Relaxed surfaces of IrS4 (C2/m)

Miller indices refer to the conventional cell with roughly a = 10.4 Å, b = 6.3 Å, c = 6.4 Å, beta = 107.3°. A slab's termination, or an adsorbate's site, needn't be the most stable one. Unless it was free, the lattice is the bulk crystal's, which may come from another functional.

A (100) slab (6 Ir and 24 S atoms), relaxed in r2SCAN:
30
Lattice="6.321 0 0 0 6.4628 0 0 0 27.5159" pbc="T T F"
S 4.528 0 7.178
S 3.009 3.231 8.017
S 6.038 3.231 7.962
S 1.379 0 8.382
Ir 4.525 1.595 8.869
Ir 4.525 4.868 8.869
S 1.349 3.231 9.279
S 2.999 0 9.733
S 6.094 0 9.725
S 4.748 3.231 10.667
S 3.115 3.231 11.999
S 4.838 0 12.864
S 1.781 0 12.954
S 0.222 3.231 13.289
Ir 3.339 1.616 13.758
Ir 3.339 4.847 13.758
S 0.135 0 14.227
S 4.897 3.231 14.561
S 1.84 3.231 14.652
S 3.563 0 15.517
S 1.93 0 16.849
S 0.584 3.231 17.791
S 3.679 3.231 17.783
S 5.329 0 18.237
Ir 2.153 1.636 18.647
Ir 2.153 4.826 18.647
S 5.299 3.231 19.133
S 3.669 0 19.499
S 0.64 0 19.553
S 2.15 3.231 20.338
